Relaxed structures from a DFT study of an O vacancy in amorphous InGaZnO4

They can include metastable forms and reference structures, such as a clean host or a free molecule. Learned potentials proposed many of the starting structures, and made any amorphous part.

A periodic cell (Ga24In24O95Zn24, charge +2), relaxed in r2SCAN:
167
Lattice="12.9318 0 0 0 12.9318 0 0 0 12.9318" pbc="T T T"
O 10.428 7.877 0.107
O 4.575 8.648 0.1
Zn 2.697 8.981 0.231
Zn 11.045 6.094 0.313
In 6.353 7.192 0.293
O 8.018 1.409 0.357
O 1.587 12.029 0.444
O 0.055 6.31 0.535
Ga 3.31 5.497 0.606
O 7.755 5.591 0.618
O 2.667 1.632 0.662
O 5.116 0.989 0.816
Ga 1.39 2.924 0.825
Ga 0.232 10.915 1.031
O 1.055 9.215 1.073
In 5.577 10.209 1.102
In 11.051 3.302 1.304
O 4.904 5.928 1.307
O 2.165 4.393 1.593
Ga 8.657 11.509 1.613
Ga 0.501 7.6 1.742
Zn 2.757 12.81 1.711
O 8.992 3.355 1.849
O 12.91 2.579 1.899
O 6.761 8.64 1.874
Zn 10.36 8.6 1.873
O 6.841 11.778 1.924
O 10.796 5.326 2.137
O 4.076 11.286 2.3
In 8.699 5.444 2.459
O 1.978 6.753 2.463
O 9.66 12.844 2.451
O 9.46 10.154 2.554
In 8.487 1.541 2.731
O 12.616 11.064 2.788
In 5.349 0.135 2.893
O 12.11 8.109 2.931
Zn 5.404 5.442 3.011
O 6.52 1.81 3.192
Ga 1.457 5.019 3.201
O 9.307 7.4 3.163
O 3.15 0.718 3.376
Zn 10.922 11.709 3.452
In 7.88 8.906 3.576
Ga 12.907 2.333 3.774
O 11.119 2.708 3.8
O 7.138 5.063 3.802
O 2.363 9.104 3.827
Zn 3.283 2.567 3.915
Zn 0.34 9.59 3.853
Ga 3.647 10.453 3.917
O 1.522 3.317 4.027
O 4.616 3.876 4.047
In 11.087 6.483 3.992
Ga 2.894 7.386 3.957
O 12.816 5.359 4.214
O 4.658 6.902 4.199
O 5.253 9.684 4.377
O 0.293 0.729 4.618
In 6.502 3.157 4.78
O 2.348 5.779 4.819
Ga 2.041 0.229 4.942
O 8.562 2.264 4.97
O 9.478 5.157 4.954
O 5.503 12.533 4.97
Ga 10.063 3.35 5.116
O 2.668 11.45 5.117
O 8.139 10.123 5.248
O 7.156 7.617 5.324
Zn 4.247 5.272 5.444
O 10.76 11.906 5.378
Ga 5.336 8.193 5.495
Ga 7.665 5.816 5.57
Zn 6.378 10.978 5.614
O 3.071 1.523 5.834
Ga 0.84 5.162 5.809
O 0.28 9.348 5.764
O 11.298 6.983 6.057
Zn 12.124 0.056 6.244
O 6.161 4.878 6.25
Ga 9.364 11.13 6.24
Zn 1.52 10.623 6.469
In 4.847 0.646 6.625
O 0.528 3.549 6.581
Zn 8.157 1.332 6.669
O 6.305 2.178 6.673
O 3.953 7.703 6.653
Ga 12.738 7.904 6.72
O 10.527 3.52 6.877
O 8.027 12.3 6.884
O 5.961 9.533 6.969
O 0.992 12.527 6.953
O 3.427 4.575 7.074
O 0.911 6.406 7.186
In 7.946 8.579 7.21
In 2.333 2.752 7.344
In 10.331 5.565 7.253
O 8.432 6.315 7.29
O 9.684 9.786 7.495
Zn 2.891 6.355 7.804
O 11.489 0.951 7.875
In 5.287 3.828 7.957
In 4.159 9.239 8.096
In 12.183 3.018 8.186
O 2.317 10.284 8.216
O 4.131 1.974 8.311
O 5.162 12.425 8.346
O 12.436 8.209 8.503
O 8.492 1.335 8.697
Zn 11.03 9.566 8.886
In 7.203 12.433 8.866
O 11.371 4.991 9.013
In 1.175 12.268 8.971
O 1.204 2.54 9.063
O 7.286 7.907 9.058
Ga 10.251 1.006 9.232
Zn 12.779 6.35 9.229
O 2.863 7.671 9.212
Zn 7.704 6.02 9.287
O 6.664 4.308 9.474
O 3.992 4.53 9.642
O 12.706 10.775 9.559
Ga 4.455 0.739 9.713
In 1.208 9.11 9.698
O 7.669 10.78 9.93
Zn 7.427 2.498 10.025
O 11.143 2.536 10.04
O 5.02 9.403 10.015
O 2.971 12.4 10.182
Ga 6.843 9.177 10.308
O 6.301 0.814 10.435
O 1.005 5.358 10.437
In 2.28 3.669 10.523
O 9.265 6.034 10.451
O 10.213 9.323 10.624
O 10.182 12.689 10.603
Ga 10.208 4.424 10.677
O 0.207 0.378 10.787
Ga 5.265 4.631 10.963
In 3.972 7.755 11.007
Zn 3.996 10.855 11.035
O 3.618 1.778 11.09
O 8.803 3.252 11.113
O 0.07 7.906 11.051
Zn 9.188 10.86 11.128
Zn 11.912 11.777 11.083
O 2.57 9.554 11.278
Ga 12.22 1.968 11.441
O 5.516 6.397 11.37
Zn 9.181 7.703 11.422
In 2.023 0.513 11.848
Ga 0.894 6.481 11.856
O 7.467 8.519 11.906
Zn 11.665 8.977 11.946
O 0.862 2.783 11.974
O 5.947 3.276 12.059
O 3.536 4.102 12.312
O 11.064 4.427 12.327
O 5.367 11.349 12.264
Zn 9.619 0.609 12.459
O 2.61 6.851 12.465
In 6.587 0.054 12.555
O 11.852 10.765 12.702
O 8.619 11.782 12.718
Ga 4.366 2.371 12.751
O 11.174 1.592 12.886
In 7.838 3.54 12.928

A periodic cell (Ga24In24O95Zn24, charge +2), relaxed in HSE06:
167
Lattice="12.9318 0 0 0 12.9318 0 0 0 12.9318" pbc="T T T"
O 10.433 7.885 0.104
O 4.585 8.654 0.103
Zn 2.697 8.98 0.222
Zn 11.058 6.105 0.329
In 6.341 7.189 0.3
O 7.995 1.415 0.351
O 1.614 12.043 0.444
O 0.057 6.347 0.531
O 2.65 1.654 0.644
Ga 3.31 5.495 0.598
O 7.729 5.578 0.642
O 5.079 0.978 0.827
Ga 1.369 2.935 0.814
Ga 0.257 10.933 1.034
O 1.073 9.229 1.096
In 5.583 10.206 1.108
In 11.042 3.309 1.272
O 4.891 5.933 1.315
O 2.137 4.412 1.571
Ga 8.652 11.521 1.614
Ga 0.509 7.615 1.75
Zn 2.848 12.832 1.663
O 8.997 3.348 1.834
O 12.887 2.595 1.887
O 6.753 8.641 1.887
Zn 10.361 8.6 1.875
O 6.837 11.781 1.92
O 10.784 5.319 2.139
O 4.098 11.277 2.315
In 8.699 5.437 2.46
O 1.967 6.753 2.475
O 9.443 10.153 2.538
O 9.639 12.85 2.469
In 8.497 1.557 2.741
O 12.61 11.065 2.782
In 5.372 0.118 2.925
O 12.107 8.102 2.932
Zn 5.407 5.439 3.015
O 6.539 1.786 3.218
Ga 1.448 5.02 3.195
O 9.307 7.392 3.16
O 3.183 0.728 3.364
Zn 10.921 11.722 3.46
In 7.895 8.9 3.57
Ga 12.897 2.328 3.761
O 11.115 2.7 3.812
O 7.147 5.056 3.8
O 2.364 9.087 3.838
Zn 3.279 2.578 3.917
Zn 0.336 9.592 3.857
Ga 3.631 10.444 3.917
O 1.513 3.311 3.993
In 11.086 6.479 3.987
Ga 2.895 7.371 3.958
O 4.633 3.866 4.052
O 12.817 5.365 4.21
O 4.654 6.893 4.209
O 5.222 9.677 4.405
O 0.307 0.737 4.621
In 6.511 3.158 4.783
O 2.347 5.763 4.813
Ga 2.058 0.24 4.89
O 9.478 5.161 4.944
O 8.563 2.276 4.979
O 5.488 12.524 4.992
Ga 10.065 3.359 5.117
O 2.627 11.453 5.082
O 8.128 10.129 5.226
O 7.16 7.615 5.326
Zn 4.254 5.261 5.446
O 10.758 11.888 5.391
Ga 5.339 8.181 5.499
Ga 7.67 5.813 5.567
Zn 6.362 10.956 5.617
O 3.059 1.509 5.844
Ga 0.838 5.161 5.801
O 0.283 9.339 5.768
O 11.308 6.97 6.049
O 6.177 4.864 6.25
Ga 9.352 11.115 6.238
Zn 12.126 0.049 6.259
Zn 1.515 10.63 6.469
In 4.842 0.658 6.627
O 0.539 3.553 6.578
Zn 8.146 1.321 6.67
O 6.296 2.176 6.662
O 3.978 7.677 6.67
Ga 12.739 7.898 6.716
O 10.546 3.554 6.864
O 8.04 12.292 6.906
O 5.961 9.51 6.979
O 0.968 12.499 7
O 3.439 4.562 7.077
In 10.335 5.576 7.249
O 0.915 6.404 7.174
In 7.937 8.563 7.211
In 2.332 2.755 7.345
O 8.441 6.313 7.285
O 9.667 9.759 7.48
O 11.451 0.995 7.846
Zn 2.889 6.348 7.802
In 5.285 3.825 7.956
In 4.166 9.202 8.104
In 12.18 3.028 8.174
O 2.336 10.252 8.209
O 4.13 1.98 8.307
O 5.174 12.454 8.342
O 12.44 8.198 8.497
O 8.482 1.327 8.711
Zn 11.019 9.533 8.884
In 7.197 12.436 8.874
O 11.361 4.997 9.004
In 1.219 12.206 8.986
O 1.199 2.599 9.052
O 7.296 7.906 9.057
Ga 10.248 1.018 9.226
Zn 12.78 6.337 9.226
O 2.875 7.659 9.224
Zn 7.708 6.014 9.287
O 6.648 4.302 9.47
O 3.985 4.513 9.644
O 12.74 10.755 9.576
Ga 4.46 0.751 9.713
In 1.223 9.091 9.697
O 7.654 10.786 9.933
Zn 7.427 2.5 10.031
O 11.142 2.543 10.032
O 5.028 9.388 10.011
O 2.984 12.398 10.188
Ga 6.85 9.17 10.306
O 6.292 0.81 10.449
In 2.268 3.685 10.524
O 1.01 5.377 10.45
O 9.264 6.035 10.454
O 10.21 9.342 10.627
O 10.198 12.696 10.591
Ga 10.201 4.431 10.685
O 0.226 0.387 10.777
Ga 5.25 4.625 10.964
In 3.978 7.757 11.016
O 0.079 7.923 11.05
Zn 4.017 10.844 11.037
O 3.607 1.772 11.089
O 8.795 3.265 11.126
Zn 9.18 10.886 11.118
Zn 11.93 11.785 11.072
O 2.587 9.542 11.269
Ga 12.222 1.965 11.423
O 5.493 6.387 11.386
Zn 9.185 7.712 11.426
In 2.021 0.519 11.842
Ga 0.9 6.505 11.858
O 7.454 8.495 11.9
Zn 11.665 8.993 11.944
O 0.849 2.796 11.965
O 5.933 3.282 12.072
O 3.531 4.103 12.307
O 11.058 4.443 12.328
O 5.373 11.351 12.284
Zn 9.607 0.622 12.454
O 2.614 6.857 12.469
In 6.567 0.062 12.576
Ga 4.352 2.369 12.744
O 11.893 10.777 12.696
O 8.623 11.798 12.724
O 11.168 1.606 12.864
In 7.822 3.541 12.929

A periodic cell (Ga24In24O95Zn24, charge +2), relaxed in r2SCAN:
167
Lattice="12.9318 0 0 0 12.9318 0 0 0 12.9318" pbc="T T T"
O 11.172 1.687 0.057
O 4.441 8.838 0.144
Zn 2.696 9.704 0.143
In 6.304 7.211 0.344
Zn 11.041 6.2 0.357
O 0.074 6.306 0.431
O 1.816 11.649 0.474
O 7.837 5.71 0.552
O 5.357 1.039 0.704
O 2.632 1.434 0.702
Ga 3.28 5.441 0.734
Ga 1.563 2.944 0.939
O 1.028 9.119 0.878
Ga 0.192 10.773 1.063
In 5.653 10.217 1.198
In 11.13 3.379 1.333
O 4.913 5.905 1.319
Ga 8.719 11.623 1.625
O 8.995 3.27 1.67
Ga 0.625 7.548 1.693
Zn 10.424 8.614 1.712
O 2.196 4.415 1.895
Zn 2.631 12.699 1.889
O 0.042 2.602 1.962
O 6.685 8.569 1.981
O 6.934 11.708 2.041
O 10.838 5.33 2.165
O 4.186 11.408 2.344
In 8.722 5.419 2.416
O 9.589 10.193 2.373
O 9.742 12.902 2.489
In 5.524 0.236 2.706
O 1.878 6.804 2.79
O 12.149 8.135 2.802
O 12.67 11.087 2.796
O 9.376 7.406 3
In 8.91 1.698 3.115
O 6.831 1.8 3.132
Zn 5.364 5.47 3.068
O 2.78 0.749 3.45
Ga 1.424 5.077 3.481
Zn 10.869 11.532 3.49
In 7.998 8.895 3.56
O 2.487 9.268 3.578
O 7.157 4.977 3.726
Ga 12.866 2.297 3.794
O 11.002 2.688 3.822
Zn 0.494 9.607 3.797
Zn 3.131 2.55 3.983
In 11.114 6.615 3.974
Ga 3.779 10.543 4.008
O 4.53 3.816 4.067
O 1.384 3.349 4.279
O 4.634 6.827 4.276
Ga 2.857 7.585 4.324
O 12.717 5.394 4.466
O 5.435 9.841 4.498
O 0.148 0.74 4.716
In 6.444 3.105 4.694
O 5.447 12.717 4.75
O 8.298 10.431 4.876
O 9.502 5.235 4.969
Ga 1.893 0.189 5.084
O 2.284 5.845 5.089
O 7.26 7.574 5.12
Zn 6.678 11.335 5.104
O 8.634 2.38 5.167
Ga 10.138 3.492 5.235
O 2.863 11.533 5.269
Ga 5.451 8.191 5.385
O 10.715 11.768 5.386
Zn 4.159 5.237 5.509
Ga 7.633 5.8 5.492
O 0.457 9.381 5.708
O 2.996 1.519 5.884
O 11.161 7.23 6.026
O 3.553 8.344 5.97
O 6.134 4.801 6.148
Ga 0.755 5.38 6.069
Zn 12.09 12.739 6.24
Ga 9.312 11.009 6.388
In 4.726 0.5 6.538
O 6.219 2.064 6.569
Zn 1.749 10.572 6.564
Zn 8.059 1.269 6.664
Ga 12.581 8.158 6.743
O 7.722 12.239 6.714
O 1.024 12.452 6.9
O 10.71 3.721 6.951
O 0.64 3.822 7.001
In 10.316 5.773 7.231
O 5.903 8.393 7.244
O 3.502 4.591 7.266
O 8.275 6.039 7.339
O 9.379 9.318 7.275
In 2.379 2.778 7.387
O 0.596 6.626 7.4
In 5.376 3.672 7.816
In 7.852 8.125 7.806
O 11.788 0.905 8.014
In 4.003 8.623 7.974
O 10.063 11.612 8.084
O 4.144 1.97 8.287
In 12.191 2.969 8.263
O 2.491 10.053 8.273
O 5.015 12.32 8.284
O 12.239 8.66 8.469
O 8.576 1.209 8.637
Zn 10.655 9.834 8.725
In 7.095 12.363 8.722
Zn 2.713 5.664 8.802
In 0.839 0.013 8.934
Ga 10.237 0.298 8.87
O 1.261 2.204 9.103
O 11.085 5.452 9.199
Zn 12.671 6.596 9.236
O 2.967 7.444 9.318
O 6.484 4.125 9.468
Zn 7.852 5.538 9.464
In 1.003 9.335 9.649
O 12.917 11.161 9.614
Ga 4.403 0.754 9.653
O 8.256 7.343 9.707
O 3.808 4.41 9.878
O 4.987 9.426 9.93
Zn 3.571 10.789 9.858
O 7.605 10.91 10.05
O 2.839 12.543 9.982
Zn 7.675 2.385 10.06
O 6.22 0.79 10.24
O 11.399 2.792 10.179
O 1.092 5.302 10.228
O 8.704 4.145 10.622
Ga 10.524 4.373 10.626
O 10.216 9.552 10.611
In 2.199 3.429 10.736
O 10.362 12.774 10.665
Ga 5.282 4.698 10.919
O 0.058 7.801 10.887
O 0.297 0.499 11.126
O 2.49 9.636 11.122
Ga 6.349 9.993 11.054
Zn 9.247 11.118 11.095
O 3.651 1.695 11.172
In 3.916 7.897 11.174
Zn 12.031 11.813 11.183
Zn 8.912 8.184 11.32
O 5.48 6.454 11.385
Ga 12.297 2.028 11.614
Ga 0.966 6.412 11.751
Zn 11.651 8.935 11.823
In 2.209 0.214 11.934
O 8.095 1.778 11.97
O 7.24 8.8 12.119
O 0.728 3.114 12.197
O 5.899 3.496 12.175
O 5.65 11.286 12.221
In 6.699 0.158 12.271
Zn 9.704 0.765 12.322
O 10.776 4.525 12.418
O 2.641 6.671 12.437
O 3.287 3.862 12.643
In 7.962 3.767 12.711
O 11.854 10.7 12.704
O 8.627 12.059 12.742
Ga 4.44 2.385 12.769
O 10.315 7.897 12.842

A periodic cell (Ga24In24O95Zn24, charge +2), relaxed in HSE06:
167
Lattice="12.9318 0 0 0 12.9318 0 0 0 12.9318" pbc="T T T"
O 11.162 1.714 0.02
O 4.446 8.849 0.132
Zn 2.691 9.702 0.123
In 6.298 7.208 0.348
Zn 11.064 6.208 0.352
O 0.088 6.349 0.421
O 1.826 11.666 0.462
O 7.819 5.693 0.555
O 5.367 1.039 0.714
O 2.633 1.443 0.7
Ga 3.283 5.437 0.726
Ga 1.559 2.949 0.944
O 1.053 9.136 0.924
Ga 0.21 10.783 1.062
In 5.648 10.213 1.205
In 11.128 3.394 1.298
O 4.905 5.914 1.327
Ga 8.721 11.627 1.626
O 9.005 3.269 1.651
Ga 0.63 7.56 1.707
Zn 10.417 8.612 1.721
O 0.023 2.606 1.949
O 2.169 4.438 1.882
Zn 2.661 12.711 1.888
O 6.683 8.573 1.979
O 6.939 11.687 2.041
O 10.828 5.327 2.156
In 8.724 5.419 2.399
O 9.58 10.194 2.366
O 4.201 11.418 2.359
O 9.728 12.91 2.494
In 5.58 0.222 2.705
O 1.86 6.813 2.82
O 12.138 8.124 2.801
O 12.667 11.084 2.789
O 9.368 7.395 3.006
In 8.939 1.717 3.117
O 6.863 1.79 3.143
Zn 5.366 5.468 3.073
O 2.713 0.761 3.457
Ga 1.415 5.083 3.487
Zn 10.864 11.533 3.484
In 7.995 8.884 3.558
O 2.494 9.263 3.606
O 7.172 4.97 3.71
Ga 12.856 2.29 3.779
O 10.996 2.69 3.828
Zn 0.499 9.614 3.801
Zn 3.115 2.547 4.003
In 11.109 6.612 3.971
Ga 3.772 10.551 4.016
O 4.539 3.797 4.073
O 1.364 3.353 4.26
O 4.629 6.814 4.287
Ga 2.86 7.578 4.34
O 12.712 5.404 4.474
O 5.413 9.839 4.519
O 0.131 0.757 4.739
In 6.457 3.109 4.679
O 5.447 12.721 4.743
O 8.284 10.41 4.873
O 9.502 5.231 4.976
Ga 1.875 0.195 5.093
O 2.279 5.832 5.1
O 7.244 7.562 5.103
Zn 6.661 11.313 5.125
O 8.65 2.376 5.17
Ga 10.142 3.495 5.241
O 2.842 11.538 5.263
Ga 5.447 8.184 5.39
O 10.705 11.75 5.383
Zn 4.161 5.224 5.507
Ga 7.645 5.799 5.482
O 0.45 9.378 5.711
O 2.987 1.514 5.907
O 11.144 7.237 6.017
O 3.564 8.309 5.99
O 6.165 4.783 6.133
Ga 0.749 5.375 6.073
Zn 12.076 12.731 6.242
Ga 9.304 10.992 6.38
In 4.73 0.514 6.521
O 6.221 2.063 6.544
Zn 1.742 10.574 6.569
Zn 8.052 1.25 6.652
Ga 12.562 8.161 6.738
O 7.716 12.222 6.722
O 10.753 3.745 6.94
O 1.014 12.449 6.91
O 0.679 3.83 7.03
In 10.321 5.781 7.223
O 5.911 8.409 7.244
O 3.544 4.579 7.276
O 8.288 6.045 7.331
O 9.345 9.316 7.285
In 2.411 2.783 7.408
O 0.554 6.624 7.391
In 5.413 3.663 7.795
In 7.842 8.11 7.813
O 11.776 0.901 8.017
In 4.017 8.622 7.977
O 10.07 11.603 8.07
In 12.212 2.94 8.234
O 4.172 1.983 8.289
O 2.487 10.024 8.275
O 5.019 12.347 8.257
O 12.238 8.686 8.457
O 8.566 1.189 8.635
Zn 10.628 9.82 8.724
In 7.077 12.358 8.718
Zn 2.746 5.647 8.82
In 0.852 0.016 8.933
Ga 10.227 0.281 8.861
O 1.28 2.191 9.096
O 11.037 5.509 9.207
Zn 12.669 6.584 9.237
O 3.044 7.416 9.311
O 6.482 4.122 9.463
Zn 7.866 5.527 9.467
Ga 4.4 0.757 9.648
In 0.982 9.351 9.641
O 0.016 11.182 9.628
O 8.229 7.341 9.705
O 3.801 4.387 9.902
O 4.983 9.438 9.943
Zn 3.54 10.772 9.869
O 2.848 12.544 9.992
Zn 7.674 2.372 10.064
O 11.434 2.833 10.15
O 7.584 10.93 10.06
O 6.208 0.77 10.246
O 1.104 5.312 10.236
O 8.709 4.137 10.639
Ga 10.528 4.387 10.613
O 10.198 9.561 10.616
In 2.198 3.429 10.75
O 10.359 12.776 10.658
Ga 5.282 4.689 10.918
O 0.06 7.811 10.87
O 0.301 0.518 11.122
O 2.476 9.597 11.108
Ga 6.342 9.996 11.067
Zn 9.232 11.133 11.091
O 3.644 1.688 11.178
In 3.932 7.891 11.171
Zn 12.036 11.833 11.183
Zn 8.901 8.183 11.314
O 5.475 6.439 11.4
Ga 12.299 2.048 11.591
Ga 0.979 6.438 11.744
Zn 11.635 8.937 11.819
In 2.197 0.232 11.934
O 8.075 1.778 11.972
O 7.226 8.785 12.114
O 0.74 3.104 12.195
O 5.888 3.491 12.178
O 5.668 11.283 12.246
In 6.691 0.157 12.271
Zn 9.693 0.774 12.31
O 10.829 4.544 12.393
O 2.653 6.67 12.43
In 7.937 3.758 12.713
O 3.288 3.853 12.658
O 11.893 10.698 12.69
O 8.621 12.074 12.75
Ga 4.432 2.373 12.773
O 10.314 7.897 12.846

A periodic cell (Ga24In24O95Zn24), relaxed in r2SCAN:
167
Lattice="12.9318 0 0 0 12.9318 0 0 0 12.9318" pbc="T T T"
O 10.528 7.889 0.011
In 7.696 3.423 0.215
O 4.615 8.597 0.19
Zn 2.759 9.062 0.246
O 7.912 1.348 0.372
Zn 11.089 6.125 0.405
O 0.112 6.278 0.362
In 6.392 7.116 0.377
O 1.697 11.896 0.479
O 2.479 1.607 0.58
Ga 3.244 5.495 0.737
O 7.758 5.492 0.735
O 4.944 0.926 0.867
Ga 1.314 2.974 0.904
O 1.087 9.148 1.03
Ga 0.276 10.848 1.035
In 5.638 10.172 1.164
O 4.91 5.843 1.341
In 10.972 3.299 1.418
Ga 0.566 7.505 1.644
Ga 8.695 11.633 1.604
Zn 2.964 12.83 1.612
O 2.286 4.251 1.813
Zn 10.437 8.632 1.781
O 6.83 8.608 1.915
O 6.866 11.79 1.929
O 12.847 2.666 2.037
O 8.956 3.276 2.033
O 10.817 5.323 2.194
O 4.147 11.285 2.315
O 2.028 6.648 2.398
O 9.562 10.213 2.431
O 9.689 12.905 2.53
In 8.727 5.418 2.589
O 12.203 8.061 2.849
O 12.619 11.033 2.758
In 5.44 0.142 2.96
Zn 5.364 5.411 3.088
O 9.407 7.448 3.106
In 8.726 1.592 3.25
O 3.205 0.781 3.314
O 6.655 1.778 3.371
Ga 1.514 4.939 3.397
Zn 10.888 11.592 3.454
In 8.023 8.967 3.572
O 2.415 9.111 3.722
Zn 0.427 9.595 3.805
Ga 12.861 2.392 3.903
Zn 3.326 2.601 3.916
O 7.112 5.042 3.867
Ga 2.894 7.388 3.881
Ga 3.681 10.478 3.933
In 11.161 6.516 3.99
O 11.05 2.657 4.112
O 4.651 6.944 4.114
O 1.54 3.242 4.231
O 4.551 3.973 4.233
O 12.786 5.21 4.201
O 5.271 9.706 4.4
O 0.287 0.715 4.577
Ga 2.053 0.264 4.8
In 6.431 3.208 4.896
O 9.494 5.228 4.856
O 2.225 5.941 4.917
O 8.2 10.363 5.036
O 2.601 11.479 5.022
O 5.39 12.479 4.988
O 8.591 2.398 5.274
O 7.26 7.593 5.279
O 10.69 11.932 5.335
Ga 10.096 3.542 5.403
Ga 5.443 8.177 5.415
Ga 7.744 5.785 5.628
Zn 6.466 11.011 5.643
Zn 4.198 5.556 5.694
O 0.345 9.537 5.704
O 3.043 1.493 5.82
Ga 0.564 5.53 5.954
O 11.774 6.833 6.007
Zn 12.16 12.782 6.152
O 6.227 4.869 6.361
Ga 9.405 11.069 6.395
Zn 1.634 10.739 6.573
In 4.763 0.586 6.655
O 6.218 2.127 6.728
O 4.332 7.384 6.662
Zn 8.024 1.241 6.76
O 0.492 3.867 6.798
Ga 12.866 8.162 6.769
O 7.808 12.204 6.846
O 6.05 9.481 6.971
O 0.981 12.565 6.962
O 9.69 9.292 7.103
In 2.268 2.802 7.215
O 10.525 3.86 7.15
O 3.416 4.548 7.178
O 8.53 6.233 7.332
In 7.883 8.399 7.265
O 1.037 6.674 7.384
In 10.559 5.957 7.806
In 5.255 3.76 8.005
O 11.705 0.989 8.076
In 4.286 8.908 8.098
O 2.549 10.021 8.055
O 10.247 11.576 8.088
In 12.132 3.057 8.238
O 4.039 1.957 8.325
Zn 2.719 5.968 8.407
O 12.492 8.754 8.445
O 5.101 12.398 8.365
O 8.513 1.134 8.726
Zn 10.797 9.77 8.7
In 0.686 0.103 8.94
Ga 10.188 0.258 8.915
In 7.111 12.284 8.872
O 1.204 2.316 8.995
O 7.277 7.763 9.146
Zn 12.69 6.674 9.153
Zn 7.662 5.863 9.259
O 3.037 7.589 9.322
O 6.625 4.178 9.553
Ga 4.387 0.72 9.72
O 3.928 4.519 9.716
In 1.313 9.426 9.655
O 0.164 11.212 9.808
O 5.112 9.36 10.04
O 7.731 10.691 9.959
Zn 7.434 2.343 10.058
O 11.321 3.192 10.15
O 1.102 5.393 10.158
O 3.039 12.376 10.22
O 9.342 5.907 10.34
Ga 6.909 9.091 10.374
O 6.233 0.755 10.452
O 10.231 9.308 10.54
In 2.222 3.576 10.583
O 10.253 12.733 10.717
O 0.173 7.895 10.844
Ga 9.991 4.294 10.948
Zn 4.086 10.851 10.94
O 0.139 0.716 11.024
O 3.515 1.808 11.099
Ga 5.199 4.585 11.068
In 4.054 7.756 11.111
Zn 9.275 10.874 11.161
Zn 11.993 11.934 11.238
O 8.68 3.073 11.3
Zn 9.262 7.655 11.344
O 2.659 9.557 11.297
O 5.566 6.331 11.444
Ga 12.151 2.299 11.562
Ga 0.991 6.457 11.676
In 2.033 0.312 11.841
Zn 11.749 8.965 11.775
O 7.548 8.388 11.946
O 0.709 3.257 12.114
O 5.843 3.222 12.175
O 5.392 11.277 12.303
Zn 9.519 0.765 12.362
O 3.46 4.112 12.387
O 2.631 6.801 12.467
In 6.519 0.022 12.595
O 10.825 4.439 12.552
O 11.919 10.697 12.683
O 8.635 11.805 12.71
Ga 4.229 2.358 12.792
O 11.097 1.698 12.923
